Relaxed crystal structures

In5Te (P-1), no spin, relaxed in r2SCAN+rVV10:
{"group": "P-1", "cell": {"a": 4.056, "b": 6.3, "c": 6.977, "alpha": 100.7, "beta": 105.58, "gamma": 97.25}, "sites": [["In", "1a", 0, 0, 0], ["In", "2i", 0.3203, 0.4126, 0.6524], ["In", "2i", 0.3311, 0.9147, 0.6529], ["Te", "1c", 0, 0.5, 0]]}

In5Te (P-1), relaxed in r2SCAN+rVV10:
{"group": "P-1", "cell": {"a": 4.008, "b": 6.322, "c": 7.007, "alpha": 100.98, "beta": 104.81, "gamma": 97.62}, "sites": [["In", "1a", 0, 0, 0], ["In", "2i", 0.3213, 0.4105, 0.652], ["In", "2i", 0.3341, 0.913, 0.6529], ["Te", "1c", 0, 0.5, 0]]}

InTe (I4/mcm), relaxed in PBEsol:
{"group": "I4/mcm", "cell": {"a": 8.292, "c": 7.08}, "sites": [["In", "4a", 0, 0, 0.25], ["In", "4b", 0, 0.5, 0.25], ["Te", "8h", 0.1886, 0.6886, 0]]}
